Relaxed structures: Pm-3m LaZn(110) on Imma Zn2SnO4(001) [spinel (100)]

6 cells of LaZn(110) on 3 of Zn2SnO4(001), with [1-11] along [010]; the film is strained by −1.9% and −3.6% in the plane and +3.0% along its normal. The learned potential PET-MAD placed the film on the substrate, for up to three pairs of terminations. DFT then relaxed up to 6 Å on each side of the interface, with the rest of the substrate held and the rest of the film rigid, and the same atoms of each slab alone.

The interface (30 La, 144 O, 36 Sn and 102 Zn atoms), relaxed in r2SCAN+rVV10:
312
Lattice="0 6.236 0 -17.9532 0 0 0 0 51.2" pbc="T T F"
O -16.638 1.557 6.826
O -13.29 1.557 6.825
O -10.653 1.557 6.826
O -7.306 1.557 6.825
O -4.669 1.557 6.826
O -1.321 1.557 6.825
O -16.617 4.676 6.764
O -13.309 4.676 6.76
O -10.633 4.676 6.764
O -7.325 4.676 6.76
O -4.649 4.676 6.764
O -1.34 4.676 6.76
Sn -11.971 3.121 6.973
Sn -5.986 3.121 6.973
Sn -0.002 3.121 6.973
Sn -11.97 6.23 6.972
Sn -5.986 6.23 6.972
Sn -0.002 6.23 6.972
Zn -14.962 4.674 7.941
Zn -8.977 4.674 7.941
Zn -2.993 4.674 7.941
O -11.974 0.104 8.979
O -5.989 0.104 8.979
O -0.005 0.104 8.979
Zn -16.433 1.557 8.972
Zn -13.499 1.558 8.967
Zn -10.449 1.557 8.972
Zn -7.514 1.558 8.967
Zn -4.465 1.557 8.972
Zn -1.53 1.558 8.967
O -11.973 3.012 8.979
O -5.988 3.012 8.979
O -0.004 3.012 8.979
O -14.965 0.082 9.094
O -8.98 0.082 9.094
O -2.996 0.082 9.094
O -14.965 3.032 9.095
O -8.981 3.032 9.095
O -2.996 3.032 9.095
Zn -11.969 4.676 10.005
Zn -5.985 4.676 10.005
Zn 0 4.676 10.005
O -16.352 1.558 11.139
O -13.571 1.558 11.141
O -10.368 1.558 11.139
O -7.586 1.558 11.141
O -4.384 1.558 11.139
O -1.602 1.558 11.141
Sn -14.961 3.117 11.145
Sn -8.976 3.117 11.145
Sn -2.992 3.117 11.145
Sn -14.962 6.235 11.145
Sn -8.977 6.235 11.145
Sn -2.993 6.235 11.145
O -16.351 4.675 11.185
O -13.573 4.677 11.185
O -10.366 4.675 11.185
O -7.588 4.677 11.185
O -4.382 4.675 11.185
O -1.604 4.677 11.185
Zn -11.969 1.559 12.369
Zn -5.984 1.559 12.369
Zn 0 1.559 12.369
O -14.961 3.224 13.185
O -8.977 3.224 13.185
O -2.992 3.224 13.185
O -14.961 6.13 13.185
O -8.977 6.13 13.185
O -2.992 6.13 13.185
Zn -16.457 4.677 13.312
Zn -13.465 4.677 13.312
Zn -10.473 4.677 13.312
Zn -7.481 4.677 13.312
Zn -4.488 4.677 13.312
Zn -1.496 4.677 13.312
O -11.969 3.224 13.438
O -5.984 3.224 13.438
O 0 3.224 13.438
O -11.969 6.13 13.438
O -5.984 6.13 13.438
O 0 6.13 13.438
Zn -14.961 1.559 14.255
Zn -8.977 1.559 14.255
Zn -2.992 1.559 14.255
Sn -11.969 0 15.477
Sn -5.984 0 15.477
Sn 0 0 15.477
O -16.554 1.559 15.482
O -13.368 1.559 15.482
O -10.57 1.559 15.482
O -7.384 1.559 15.482
O -4.585 1.559 15.482
O -1.399 1.559 15.482
Sn -11.969 3.118 15.477
Sn -5.984 3.118 15.477
Sn 0 3.118 15.477
O -16.554 4.677 15.471
O -13.368 4.677 15.471
O -10.57 4.677 15.471
O -7.384 4.677 15.471
O -4.585 4.677 15.471
O -1.399 4.677 15.471
Zn -14.961 4.677 16.698
Zn -8.977 4.677 16.698
Zn -2.992 4.677 16.698
O -11.969 0.106 17.515
O -5.984 0.106 17.515
O 0 0.106 17.515
O -11.969 3.013 17.515
O -5.984 3.013 17.515
O 0 3.013 17.515
Zn -16.457 1.559 17.642
Zn -13.465 1.559 17.642
Zn -10.473 1.559 17.642
Zn -7.481 1.559 17.642
Zn -4.488 1.559 17.642
Zn -1.496 1.559 17.642
O -14.961 0.106 17.768
O -8.977 0.106 17.768
O -2.992 0.106 17.768
O -14.961 3.013 17.768
O -8.977 3.013 17.768
O -2.992 3.013 17.768
Zn -11.969 4.677 18.584
Zn -5.984 4.677 18.584
Zn 0 4.677 18.584
Sn -14.961 0 19.806
Sn -8.977 0 19.806
Sn -2.992 0 19.806
O -16.36 1.559 19.801
O -13.562 1.559 19.801
O -10.376 1.559 19.801
O -7.577 1.559 19.801
O -4.391 1.559 19.801
O -1.593 1.559 19.801
Sn -14.961 3.118 19.806
Sn -8.977 3.118 19.806
Sn -2.992 3.118 19.806
O -16.36 4.677 19.812
O -13.562 4.677 19.812
O -10.376 4.677 19.812
O -7.577 4.677 19.812
O -4.391 4.677 19.812
O -1.593 4.677 19.812
Zn -11.969 1.559 21.028
Zn -5.984 1.559 21.028
Zn 0 1.559 21.028
O -14.961 3.224 21.844
O -8.977 3.224 21.844
O -2.992 3.224 21.844
O -14.961 6.13 21.844
O -8.977 6.13 21.844
O -2.992 6.13 21.844
Zn -16.457 4.677 21.971
Zn -13.465 4.677 21.971
Zn -10.473 4.677 21.971
Zn -7.481 4.677 21.971
Zn -4.488 4.677 21.971
Zn -1.496 4.677 21.971
O -11.969 3.224 22.098
O -5.984 3.224 22.098
O 0 3.224 22.098
O -11.969 6.13 22.098
O -5.984 6.13 22.098
O 0 6.13 22.098
Zn -14.961 1.559 22.914
Zn -8.977 1.559 22.914
Zn -2.992 1.559 22.914
Sn -11.969 0 24.136
Sn -5.984 0 24.136
Sn 0 0 24.136
O -16.554 1.559 24.142
O -13.368 1.559 24.142
O -10.57 1.559 24.142
O -7.384 1.559 24.142
O -4.585 1.559 24.142
O -1.399 1.559 24.142
Sn -11.969 3.118 24.136
Sn -5.984 3.118 24.136
Sn 0 3.118 24.136
O -16.554 4.677 24.131
O -13.368 4.677 24.131
O -10.57 4.677 24.131
O -7.384 4.677 24.131
O -4.585 4.677 24.131
O -1.399 4.677 24.131
Zn -14.961 4.677 25.358
Zn -8.977 4.677 25.358
Zn -2.992 4.677 25.358
O -17.925 0.107 26.194
O -11.977 0.147 26.172
O -5.998 0.141 26.162
Zn -4.458 1.553 26.233
O -17.932 3.004 26.197
O -11.97 2.958 26.174
O -6.001 2.97 26.165
Zn -10.432 1.532 26.305
Zn -7.533 1.539 26.277
Zn -1.491 1.545 26.282
Zn -16.409 1.554 26.31
Zn -13.537 1.554 26.284
O -3.008 0.098 26.424
O -3.002 3.02 26.404
O -14.951 0.052 26.54
O -8.973 0.079 26.531
O -14.953 3.049 26.536
O -8.98 3.024 26.474
Zn -12.016 4.671 26.987
Zn -6.023 4.673 27.015
Zn -17.885 4.675 27.256
O -4.401 1.579 28.395
O -1.647 1.554 28.412
Sn -3.036 3.147 28.418
O -10.355 4.691 28.388
O -4.492 4.704 28.408
O -1.632 4.707 28.431
Sn -3.053 0.005 28.46
O -16.266 1.539 28.505
O -13.606 1.545 28.47
O -10.356 1.556 28.525
O -7.583 1.58 28.468
Sn -8.958 3.136 28.514
O -13.44 4.659 28.505
O -7.527 4.69 28.47
Sn -8.938 0.009 28.618
Sn -14.932 3.14 28.61
O -16.344 4.66 28.642
Sn -14.93 6.181 28.614
Zn -17.911 1.517 29.416
Zn -12.062 1.556 29.534
Zn -5.957 1.674 29.546
Zn -11.779 4.661 29.647
Zn -6.01 4.818 29.754
O -2.86 3.192 30.424
Zn -1.47 4.677 30.487
O -3.009 6.189 30.514
O -8.994 3.101 30.551
O -0.146 3.043 30.707
O -14.865 3.188 30.691
O -5.808 3.212 30.747
O -14.897 6.106 30.696
O -8.991 6.21 30.68
O -0.191 6.221 30.735
O -6.096 0.169 30.795
O -11.908 3.102 30.817
O -11.942 6.229 30.788
La -16.662 4.609 31.502
Zn -9.722 4.611 31.602
Zn -4.053 3.974 31.73
Zn -4.431 0.448 31.841
La -1.595 1.552 31.828
Zn -7.391 2.758 31.762
Zn -14.879 1.524 31.861
La -10.443 1.514 31.966
La -13.207 4.667 32.106
La -7.23 5.941 32.842
Zn -2.187 4.414 33.775
Zn -13.491 1.307 33.93
Zn -10.178 4.762 33.939
Zn -16.342 1.848 34.037
Zn -8.039 2.733 34.017
Zn -4.338 5.865 34.131
La -4.834 2.747 34.151
Zn -1.272 2.031 34.803
Zn -11.42 2.804 35.079
Zn -9.267 0.93 35.289
Zn -15.076 6.021 35.432
La -17.712 4.333 35.907
La -11.958 6.071 36.165
Zn -5.562 4.812 36.349
Zn -17.274 1.213 36.36
La -6.156 1.601 36.503
La -14.454 2.818 36.451
Zn -2.909 3.127 36.496
La -8.799 4.034 36.502
La -2.56 6.195 36.505
Zn -13.258 0.886 39.064
Zn -4.282 0.886 39.064
La -10.266 1.925 39.064
La -1.29 1.925 39.064
Zn -16.25 2.964 39.064
Zn -7.274 2.964 39.064
La -13.258 4.004 39.064
La -4.282 4.004 39.064
Zn -10.266 5.043 39.064
Zn -1.29 5.043 39.064
La -16.25 6.082 39.064
La -7.274 6.082 39.064
La -14.74 1.931 41.644
La -5.764 1.931 41.644
La -17.732 4.01 41.644
La -8.756 4.01 41.644
La -11.748 6.088 41.644
La -2.771 6.088 41.644
Zn -17.731 0.896 41.971
Zn -8.754 0.896 41.971
Zn -11.746 2.974 41.971
Zn -2.77 2.974 41.971
Zn -14.739 5.053 41.971
Zn -5.762 5.053 41.971
Zn -13.247 0.891 44.209
Zn -4.271 0.891 44.209
Zn -16.24 2.97 44.209
Zn -7.263 2.97 44.209
Zn -10.255 5.048 44.209
Zn -1.279 5.048 44.209
La -10.258 1.932 44.523
La -1.282 1.932 44.523
La -13.251 4.011 44.523
La -4.274 4.011 44.523
La -16.243 6.089 44.523
La -7.266 6.089 44.523

The strained slab of Pm-3m LaZn(110) alone (30 La and 30 Zn atoms), relaxed in r2SCAN+rVV10:
60
Lattice="0 6.236 0 -17.9532 0 0 0 0 24" pbc="T T F"
La -10.143 1.722 6.489
La -4.158 3.8 6.489
La -16.127 5.879 6.491
La -0.946 2.016 6.672
La -12.915 4.096 6.672
La -6.93 6.173 6.672
Zn -3.789 0.629 6.922
Zn -13.32 0.996 6.862
Zn -15.758 2.708 6.922
Zn -7.336 3.073 6.863
Zn -9.774 4.787 6.922
Zn -1.352 5.152 6.862
Zn -17.086 0.89 9.112
Zn -8.633 1.178 9.09
Zn -11.102 2.969 9.11
Zn -2.649 3.257 9.091
Zn -5.117 5.046 9.11
Zn -14.618 5.336 9.092
La -5.537 1.897 9.369
La -17.505 3.976 9.369
La -11.521 6.055 9.369
La -2.262 0.116 9.495
La -14.231 2.194 9.495
La -8.247 4.272 9.495
Zn -12.945 0.91 12
Zn -3.969 0.91 12
La -9.953 1.95 12
La -0.976 1.95 12
Zn -15.937 2.989 12
Zn -6.961 2.989 12
La -12.945 4.028 12
La -3.969 4.028 12
Zn -9.953 5.067 12
Zn -0.976 5.067 12
La -15.937 6.107 12
La -6.961 6.107 12
La -14.427 1.955 14.579
La -5.45 1.955 14.579
La -17.419 4.034 14.579
La -8.443 4.034 14.579
La -11.435 6.113 14.579
La -2.458 6.113 14.579
Zn -17.418 0.92 14.907
Zn -8.441 0.92 14.907
Zn -11.433 2.999 14.907
Zn -2.457 2.999 14.907
Zn -14.425 5.077 14.907
Zn -5.449 5.077 14.907
Zn -12.934 0.915 17.145
Zn -3.958 0.915 17.145
Zn -15.927 2.994 17.145
Zn -6.95 2.994 17.145
Zn -9.942 5.072 17.145
Zn -0.966 5.072 17.145
La -9.945 1.956 17.459
La -0.969 1.956 17.459
La -12.938 4.035 17.459
La -3.961 4.035 17.459
La -15.93 6.114 17.459
La -6.953 6.114 17.459

The interface (30 La, 144 O, 36 Sn and 102 Zn atoms), relaxed in r2SCAN+rVV10:
312
Lattice="0 6.236 0 -17.9532 0 0 0 0 51.2" pbc="T T F"
Zn -14.975 4.676 6.732
Zn -8.99 4.676 6.732
Zn -3.006 4.676 6.732
O -11.973 0.123 6.981
O -5.989 0.123 6.981
O -0.004 0.123 6.981
O -11.971 2.992 6.982
O -5.986 2.992 6.982
O -0.002 2.992 6.982
Zn -16.644 1.557 7.124
Zn -13.284 1.558 7.118
Zn -10.66 1.557 7.124
Zn -7.3 1.558 7.118
Zn -4.675 1.557 7.124
Zn -1.316 1.558 7.118
O -14.964 0.202 7.171
O -8.98 0.202 7.171
O -2.995 0.202 7.171
O -14.964 2.913 7.169
O -8.98 2.913 7.169
O -2.995 2.913 7.169
Zn -11.972 4.676 7.847
Zn -5.988 4.676 7.847
Zn -0.003 4.676 7.847
O -16.323 4.675 9.207
O -13.6 4.677 9.21
O -10.339 4.675 9.207
O -7.616 4.677 9.21
O -4.354 4.675 9.207
O -1.631 4.677 9.21
Sn -14.962 0.018 9.281
Sn -8.977 0.018 9.281
Sn -2.993 0.018 9.281
O -16.346 1.558 9.283
O -13.577 1.558 9.284
O -10.362 1.558 9.283
O -7.593 1.558 9.284
O -4.377 1.558 9.283
O -1.608 1.558 9.284
Sn -14.961 3.098 9.28
Sn -8.977 3.098 9.28
Sn -2.992 3.098 9.28
Zn -11.968 1.558 10.481
Zn -5.984 1.558 10.481
Zn 0.001 1.558 10.481
O -14.961 3.232 11.313
O -8.977 3.232 11.313
O -2.993 3.232 11.313
O -14.962 6.123 11.314
O -8.977 6.123 11.314
O -2.993 6.123 11.314
Zn -16.457 4.677 11.408
Zn -13.465 4.677 11.408
Zn -10.473 4.677 11.408
Zn -7.481 4.677 11.408
Zn -4.488 4.677 11.408
Zn -1.496 4.677 11.408
O -11.969 3.224 11.535
O -5.984 3.224 11.535
O 0 3.224 11.535
O -11.969 6.13 11.535
O -5.984 6.13 11.535
O 0 6.13 11.535
Zn -14.961 1.559 12.351
Zn -8.977 1.559 12.351
Zn -2.992 1.559 12.351
Sn -11.969 0 13.573
Sn -5.984 0 13.573
Sn 0 0 13.573
O -16.554 1.559 13.578
O -13.368 1.559 13.578
O -10.57 1.559 13.578
O -7.384 1.559 13.578
O -4.585 1.559 13.578
O -1.399 1.559 13.578
Sn -11.969 3.118 13.573
Sn -5.984 3.118 13.573
Sn 0 3.118 13.573
O -16.554 4.677 13.567
O -13.368 4.677 13.567
O -10.57 4.677 13.567
O -7.384 4.677 13.567
O -4.585 4.677 13.567
O -1.399 4.677 13.567
Zn -14.961 4.677 14.794
Zn -8.977 4.677 14.794
Zn -2.992 4.677 14.794
O -11.969 0.106 15.611
O -5.984 0.106 15.611
O 0 0.106 15.611
O -11.969 3.013 15.611
O -5.984 3.013 15.611
O 0 3.013 15.611
Zn -16.457 1.559 15.738
Zn -13.465 1.559 15.738
Zn -10.473 1.559 15.738
Zn -7.481 1.559 15.738
Zn -4.488 1.559 15.738
Zn -1.496 1.559 15.738
O -14.961 0.106 15.864
O -8.977 0.106 15.864
O -2.992 0.106 15.864
O -14.961 3.013 15.864
O -8.977 3.013 15.864
O -2.992 3.013 15.864
Zn -11.969 4.677 16.681
Zn -5.984 4.677 16.681
Zn 0 4.677 16.681
Sn -14.961 0 17.902
Sn -8.977 0 17.902
Sn -2.992 0 17.902
O -16.36 1.559 17.897
O -13.562 1.559 17.897
O -10.376 1.559 17.897
O -7.577 1.559 17.897
O -4.391 1.559 17.897
O -1.593 1.559 17.897
Sn -14.961 3.118 17.902
Sn -8.977 3.118 17.902
Sn -2.992 3.118 17.902
O -16.36 4.677 17.908
O -13.562 4.677 17.908
O -10.376 4.677 17.908
O -7.577 4.677 17.908
O -4.391 4.677 17.908
O -1.593 4.677 17.908
Zn -11.969 1.559 19.124
Zn -5.984 1.559 19.124
Zn 0 1.559 19.124
O -14.961 3.224 19.941
O -8.977 3.224 19.941
O -2.992 3.224 19.941
O -14.961 6.13 19.941
O -8.977 6.13 19.941
O -2.992 6.13 19.941
Zn -16.457 4.677 20.067
Zn -13.465 4.677 20.067
Zn -10.473 4.677 20.067
Zn -7.481 4.677 20.067
Zn -4.488 4.677 20.067
Zn -1.496 4.677 20.067
O -11.969 3.224 20.194
O -5.984 3.224 20.194
O 0 3.224 20.194
O -11.969 6.13 20.194
O -5.984 6.13 20.194
O 0 6.13 20.194
Zn -14.961 1.559 21.01
Zn -8.977 1.559 21.01
Zn -2.992 1.559 21.01
Sn -11.969 0 22.232
Sn -5.984 0 22.232
Sn 0 0 22.232
O -16.554 1.559 22.238
O -13.368 1.559 22.238
O -10.57 1.559 22.238
O -7.384 1.559 22.238
O -4.585 1.559 22.238
O -1.399 1.559 22.238
Sn -11.969 3.118 22.232
Sn -5.984 3.118 22.232
Sn 0 3.118 22.232
O -16.554 4.677 22.227
O -13.368 4.677 22.227
O -10.57 4.677 22.227
O -7.384 4.677 22.227
O -4.585 4.677 22.227
O -1.399 4.677 22.227
Zn -14.961 4.677 23.454
Zn -8.977 4.677 23.454
Zn -2.992 4.677 23.454
O -11.969 0.106 24.27
O -5.984 0.106 24.27
O 0 0.106 24.27
O -11.969 3.013 24.27
O -5.984 3.013 24.27
O 0 3.013 24.27
Zn -16.457 1.559 24.397
Zn -13.465 1.559 24.397
Zn -10.473 1.559 24.397
Zn -7.481 1.559 24.397
Zn -4.488 1.559 24.397
Zn -1.496 1.559 24.397
O -14.961 0.106 24.524
O -8.977 0.106 24.524
O -2.992 0.106 24.524
O -14.961 3.013 24.524
O -8.977 3.013 24.524
O -2.992 3.013 24.524
Zn -11.969 4.677 25.34
Zn -5.984 4.677 25.34
Zn 0 4.677 25.34
Sn -2.972 0.04 26.525
Sn -14.977 3.078 26.538
Sn -2.999 3.178 26.545
O -13.562 4.624 26.545
O -1.581 4.718 26.526
Sn -14.967 6.186 26.546
O -16.381 1.52 26.57
O -13.572 1.517 26.561
O -10.35 1.551 26.588
O -7.556 1.57 26.591
O -4.391 1.599 26.606
O -1.585 1.609 26.583
Sn -8.962 3.13 26.563
O -16.38 4.633 26.564
O -10.374 4.677 26.59
O -7.552 4.678 26.59
O -4.409 4.742 26.573
Sn -8.948 6.228 26.58
Zn -11.965 1.491 27.84
Zn -17.922 1.556 27.88
Zn -5.995 1.646 27.902
O -14.996 3.159 28.547
O -2.968 3.4 28.544
O -14.972 5.998 28.544
O -2.915 6.152 28.523
O -8.922 3.265 28.594
O -8.984 6.096 28.617
Zn -13.416 4.503 28.672
Zn -16.496 4.596 28.75
Zn -1.417 4.771 28.697
Zn -4.559 4.903 28.684
Zn -10.535 4.668 28.757
Zn -7.477 4.656 28.897
O -12.089 6.075 28.921
O -11.928 3.091 28.967
O -0.135 3.226 28.998
O -5.925 3.302 29.026
O -17.892 6.139 28.999
O -6.146 0.016 29.084
Zn -2.673 1.679 29.276
Zn -14.938 1.425 29.452
Zn -8.998 1.608 29.538
O -4.122 1.542 30.585
O -16.407 1.722 30.749
O -13.523 4.468 30.713
O -4.332 4.94 30.709
O -10.541 1.36 30.768
O -1.415 1.412 30.771
O -16.53 4.593 30.825
O -10.554 4.601 30.806
O -13.636 1.564 30.981
Sn -5.221 3.163 30.991
Sn -12.306 6.111 30.971
Sn -17.649 0.081 31.088
Sn -11.817 2.967 31.07
Sn -0.189 3.066 31.075
Sn -6.138 0.137 31.154
O -7.864 1.446 31.216
O -7.534 4.767 31.323
O -1.372 4.841 31.302
La -3.046 0.14 32.006
La -15.014 3.335 31.967
La -9.367 6.05 32.115
La -7.479 3.033 32.994
Zn -0.162 1.615 33.599
Zn -15.999 0.109 33.73
Zn -12.011 4.031 33.71
La -12.846 1.075 33.853
Zn -4.302 3.753 33.884
La -0.692 4.655 33.856
Zn -5.928 6.194 33.902
Zn -10.03 2.192 34.482
Zn -5.478 2.01 35.567
La -2.275 2.338 36.021
La -14.454 4.932 36.024
Zn -7.963 3.655 36.131
La -8.163 0.633 36.313
Zn -11.275 0.705 36.438
La -5 4.974 36.44
La -16.799 1.258 36.482
Zn -17.411 4.26 36.546
Zn -1.935 5.585 36.523
Zn -13.705 1.985 36.615
La -11.043 3.881 36.555
La -12.664 0.784 39.13
La -3.687 0.784 39.13
Zn -9.671 1.824 39.13
Zn -0.695 1.824 39.13
La -15.656 2.863 39.13
La -6.679 2.863 39.13
Zn -12.664 3.902 39.13
Zn -3.687 3.902 39.13
La -9.671 4.942 39.13
La -0.695 4.942 39.13
Zn -15.656 5.981 39.13
Zn -6.679 5.981 39.13
La -17.138 0.79 41.71
La -8.161 0.79 41.71
La -11.153 2.869 41.71
La -2.177 2.869 41.71
La -14.146 4.947 41.71
La -5.169 4.947 41.71
Zn -14.144 1.833 42.037
Zn -5.167 1.833 42.037
Zn -17.136 3.912 42.037
Zn -8.16 3.912 42.037
Zn -11.152 5.991 42.037
Zn -2.175 5.991 42.037
Zn -9.661 1.829 44.275
Zn -0.684 1.829 44.275
Zn -12.653 3.907 44.275
Zn -3.676 3.907 44.275
Zn -15.645 5.986 44.275
Zn -6.668 5.986 44.275
La -12.656 0.791 44.589
La -3.679 0.791 44.589
La -15.648 2.87 44.589
La -6.672 2.87 44.589
La -9.664 4.948 44.589
La -0.687 4.948 44.589
